Relaxed point defects in CdMg3O4 (Cmmm)

Each is one defect in a periodic cell, named by the atoms that it adds and removes. Nearby atoms may have rearranged, and its site needn't be the most stable one. Unless it was free, the lattice is the bulk crystal's, which may come from another functional.

One interstitial H atom (Cd12HMg36O48, charge +1), loosely relaxed in r2SCAN:
97
Lattice="8.7191 -6.1857 0 -8.7191 -6.1857 0 0 -6.1857 -9.2105" pbc="T T T"
O -2.062 -15.505 -9.175
Cd 0 -12.367 -9.203
O 6.436 -12.378 -9.194
O -6.465 -12.347 -9.187
O -0.047 -16.814 -7.675
H -0.658 -16.061 -7.678
O -0.004 -14.115 -7.676
Mg -2.181 -13.927 -7.676
Mg 2.185 -13.924 -7.676
O -4.358 -13.779 -7.675
O 4.352 -13.781 -7.675
O -4.339 -10.969 -7.676
O 4.31 -10.982 -7.676
Mg 6.334 -10.94 -7.675
Mg -6.439 -10.816 -7.676
Mg -2.176 -10.827 -7.676
Mg 2.173 -10.815 -7.676
O 0.002 -10.676 -7.675
Mg -2.185 -7.761 -7.676
O -0.006 -7.844 -7.676
Mg 2.177 -7.733 -7.676
O 6.656 -9.319 -6.175
O -2.283 -6.192 -6.157
O 2.254 -6.161 -6.166
Mg -4.346 -12.374 -6.14
O -2.257 -12.386 -6.138
Cd 0 -12.367 -6.148
O 2.253 -12.382 -6.135
Mg 4.325 -12.39 -6.124
O -6.625 -9.288 -6.142
Cd -4.348 -9.276 -6.132
O -2.085 -9.281 -6.139
Mg 0 -9.278 -6.138
O 2.086 -9.27 -6.139
Cd 4.356 -9.273 -6.135
Cd -0.012 -6.206 -6.11
Mg 0.058 -15.4 -5.994
O 0.005 -14.036 -4.576
O -4.352 -10.97 -4.609
O 4.358 -10.967 -4.615
Mg -6.52 -10.832 -4.599
Mg -2.175 -10.824 -4.6
Mg 2.176 -10.821 -4.604
Mg 6.533 -10.826 -4.608
O 0.001 -10.684 -4.606
O -0.003 -7.875 -4.603
Mg -6.515 -7.715 -4.579
Mg -2.185 -7.738 -4.599
Mg 2.182 -7.737 -4.607
Mg 6.533 -7.717 -4.591
O -4.359 -7.592 -4.598
O 4.362 -7.589 -4.612
O 0.01 -4.498 -4.612
O -2.269 -12.369 -3.061
Cd 0.003 -12.36 -3.068
O 2.275 -12.371 -3.058
O -6.626 -9.277 -3.07
Cd -4.357 -9.284 -3.066
O -2.088 -9.275 -3.055
Mg 0.002 -9.276 -3.093
O 2.093 -9.277 -3.07
Cd 4.362 -9.284 -3.076
O 6.631 -9.276 -3.085
Mg -4.355 -6.183 -3.069
O -2.269 -6.183 -3.081
Cd 0.003 -6.174 -3.074
O 2.275 -6.185 -3.082
Mg 4.364 -6.183 -3.073
Mg 0.002 -3.09 -3.05
O 0.005 -7.85 -1.566
Mg 2.205 -7.714 -1.562
Mg -2.186 -10.826 -1.533
Mg 2.2 -10.832 -1.542
O 0.01 -10.684 -1.53
Mg -6.537 -7.737 -1.535
Mg -2.187 -7.716 -1.55
Mg 6.534 -7.738 -1.543
O -4.356 -7.589 -1.53
O 4.36 -7.592 -1.543
O -4.352 -4.785 -1.533
O 4.358 -4.782 -1.526
Mg -2.175 -4.638 -1.541
Mg 2.175 -4.635 -1.537
O 0 -4.498 -1.536
O -0.003 -1.69 -1.538
Mg 0.06 -9.213 -0.148
Cd -4.363 -9.273 -0.006
O 2.094 -9.287 0.001
Mg -4.346 -6.189 -0.001
O -2.257 -6.199 -0.002
O 2.253 -6.196 -0.006
Mg 4.325 -6.205 -0.016
Cd 8.708 -6.206 -0.031
Cd -4.348 -3.091 -0.009
O -2.086 -3.096 -0.002
Mg 0 -3.093 -0.003
O 2.086 -3.085 -0.003

One interstitial H atom (Cd12HMg36O48, charge -1), loosely relaxed in r2SCAN:
97
Lattice="8.7191 -6.1857 0 -8.7191 -6.1857 0 0 -6.1857 -9.2105" pbc="T T T"
Cd -4.288 -15.466 -9.155
O 2.079 -15.465 -9.209
Mg -4.386 -12.358 -9.208
O -2.279 -12.369 -9.202
Mg 4.334 -12.387 -9.208
O 6.442 -12.374 -9.2
O -2.073 -9.28 -9.184
Mg 0.025 -9.28 -9.203
O -0.049 -16.852 -7.676
O -0.049 -14.078 -7.675
Mg -2.206 -13.908 -7.678
Mg 2.171 -13.932 -7.676
O 4.359 -13.82 -7.675
O -4.524 -13.632 -7.675
O 4.194 -11.114 -7.675
O -4.36 -10.924 -7.676
Mg -6.547 -10.813 -7.676
Mg -2.181 -10.815 -7.675
Mg 2.186 -10.842 -7.675
Mg 6.513 -10.836 -7.674
O 0.019 -10.69 -7.674
H 5.636 -9.277 -7.67
O 0.018 -7.869 -7.676
Mg -2.181 -7.744 -7.675
Mg 2.186 -7.716 -7.675
O -2.072 -9.28 -6.166
Cd 4.432 -9.279 -6.195
O -2.277 -6.191 -6.15
Mg -0.003 -15.466 -6.095
Mg -4.384 -12.358 -6.143
O -2.277 -12.369 -6.15
Cd -0.01 -12.391 -6.138
O 2.241 -12.415 -6.115
Mg 4.335 -12.387 -6.142
O -6.64 -9.28 -6.143
Cd -4.362 -9.279 -6.125
Mg 0.026 -9.279 -6.147
O 2.116 -9.279 -6.133
Cd -0.009 -6.168 -6.138
O 2.241 -6.143 -6.115
O 6.744 -9.281 -5.814
O 0.058 -14.045 -4.558
O -4.349 -10.966 -4.603
O 4.361 -10.969 -4.606
Mg -2.166 -10.82 -4.631
Mg 2.204 -10.824 -4.619
O 0.018 -10.688 -4.625
O 0.018 -7.871 -4.625
Mg -6.533 -7.732 -4.592
Mg -2.166 -7.739 -4.633
Mg 2.205 -7.734 -4.62
Mg 6.557 -7.739 -4.554
O -4.349 -7.594 -4.603
O 4.362 -7.589 -4.606
Mg -2.162 -4.635 -4.554
Mg 2.187 -4.641 -4.591
O 0.06 -4.515 -4.559
O -2.071 -9.278 -3.177
O -2.256 -12.372 -3.07
Cd 0.027 -12.372 -3.071
O 2.297 -12.373 -3.07
O -6.607 -9.279 -3.058
Cd -4.34 -9.28 -3.05
Mg 0.022 -9.279 -3.097
O 2.113 -9.279 -3.082
Cd 4.379 -9.279 -3.091
Mg -4.35 -6.187 -3.071
O -2.256 -6.186 -3.07
Cd 0.028 -6.186 -3.071
O 2.298 -6.186 -3.07
Mg 4.37 -6.186 -3.07
O 6.647 -9.28 -2.962
Mg 0.021 -3.095 -3.044
Mg -2.162 -10.818 -1.588
O 0.058 -10.699 -1.581
O 0.06 -7.859 -1.582
Mg -2.162 -7.738 -1.589
Mg 2.186 -10.827 -1.55
Mg -6.515 -7.735 -1.52
Mg 2.187 -7.731 -1.549
Mg 6.552 -7.739 -1.508
O -4.358 -7.589 -1.534
O 4.371 -7.594 -1.538
O -4.349 -4.78 -1.538
O 4.361 -4.784 -1.533
Mg -2.165 -4.634 -1.508
Mg 2.204 -4.638 -1.521
O 0.018 -4.502 -1.515
O 0.017 -1.686 -1.515
O -1.974 -9.277 -0.326
Cd -0.009 -12.353 -0.002
Mg -0.002 -9.279 -0.044
Cd 4.357 -9.279 -0.016
Cd -0.009 -6.205 -0.002
O 2.24 -6.229 -0.025
O -6.48 -6.143 -0.026
O 2.114 -3.093 -0.007

One interstitial H atom (Cd12HMg36O48, atomic moments summing to 0.8 μB), loosely relaxed in r2SCAN:
97
Lattice="8.7191 -6.1857 0 -8.7191 -6.1857 0 0 -6.1857 -9.2105" pbc="T T T"
O 2.091 -15.465 -9.209
O -2.265 -12.371 -9.204
O 6.455 -12.373 -9.203
O -2.079 -9.28 -9.203
Mg 0.013 -9.279 -9.209
O -0.014 -16.866 -7.675
O -0.015 -14.063 -7.675
Mg -2.148 -13.856 -7.676
Mg 2.185 -13.923 -7.675
O 4.366 -13.793 -7.675
O -4.432 -13.712 -7.675
O -4.354 -10.951 -7.675
O 4.286 -11.032 -7.675
Mg 6.571 -10.888 -7.675
Mg -6.533 -10.821 -7.676
Mg -2.174 -10.81 -7.676
Mg 2.18 -10.837 -7.675
O 0.011 -10.687 -7.675
H 5.598 -9.28 -7.675
O 0.01 -7.872 -7.675
Mg -2.174 -7.748 -7.675
Mg 2.18 -7.722 -7.675
Mg 0.015 -15.465 -6.125
Mg -4.364 -12.361 -6.137
O -2.265 -12.371 -6.147
Cd 0.008 -12.375 -6.134
O 2.265 -12.39 -6.13
Mg 4.354 -12.382 -6.137
O -6.628 -9.279 -6.142
Cd -4.357 -9.279 -6.136
O -2.079 -9.28 -6.148
Mg 0.013 -9.279 -6.141
O 2.098 -9.28 -6.136
Cd 4.358 -9.279 -6.13
O -2.265 -6.188 -6.147
Cd 0.008 -6.183 -6.134
O 2.265 -6.17 -6.131
O 6.686 -9.28 -6.007
O 0.022 -14.055 -4.59
O -4.35 -10.967 -4.605
O 4.366 -10.967 -4.606
Mg -2.17 -10.822 -4.613
Mg 2.188 -10.829 -4.604
O 0.01 -10.685 -4.61
O 0.01 -7.874 -4.61
Mg -6.533 -7.733 -4.6
Mg -2.17 -7.736 -4.613
Mg 2.188 -7.73 -4.604
Mg 6.553 -7.732 -4.582
O -4.35 -7.591 -4.605
O 4.367 -7.591 -4.606
Mg -2.166 -4.641 -4.582
Mg 2.186 -4.64 -4.6
O 0.023 -4.504 -4.59
O -2.26 -12.372 -3.07
Cd 0.013 -12.373 -3.071
O 2.283 -12.372 -3.069
O -6.616 -9.279 -3.066
Cd -4.349 -9.28 -3.071
O -2.08 -9.279 -3.102
Mg 0.013 -9.28 -3.079
O 2.103 -9.279 -3.073
Cd 4.37 -9.28 -3.069
Mg -4.35 -6.187 -3.07
O -2.26 -6.186 -3.07
Cd 0.013 -6.187 -3.07
O 2.283 -6.186 -3.07
Mg 4.369 -6.187 -3.07
Mg 0.012 -3.094 -3.062
O 6.639 -9.28 -3.038
Mg -2.166 -10.828 -1.559
O 0.023 -10.689 -1.55
O 0.023 -7.87 -1.55
Mg -2.166 -7.731 -1.559
Mg 2.186 -10.825 -1.54
Mg -6.53 -7.73 -1.536
Mg 2.187 -7.733 -1.54
Mg 6.55 -7.737 -1.527
O -4.352 -7.591 -1.535
O 4.37 -7.591 -1.535
O -4.35 -4.782 -1.536
O 4.366 -4.782 -1.535
Mg -2.169 -4.636 -1.527
Mg 2.188 -4.643 -1.536
O 0.011 -4.499 -1.53
O 0.01 -1.689 -1.531
O -2.033 -9.279 -0.134
Cd -4.36 -9.279 -0.011
Mg 0.015 -9.279 -0.015
Cd -8.712 -6.184 -0.006
O -6.454 -6.17 -0.009
Mg -4.364 -6.176 -0.003
Cd 0.008 -6.189 -0.007
O 2.265 -6.203 -0.009
Mg 4.355 -6.197 -0.003
Cd -4.357 -3.094 -0.004
O 2.098 -3.093 -0.004
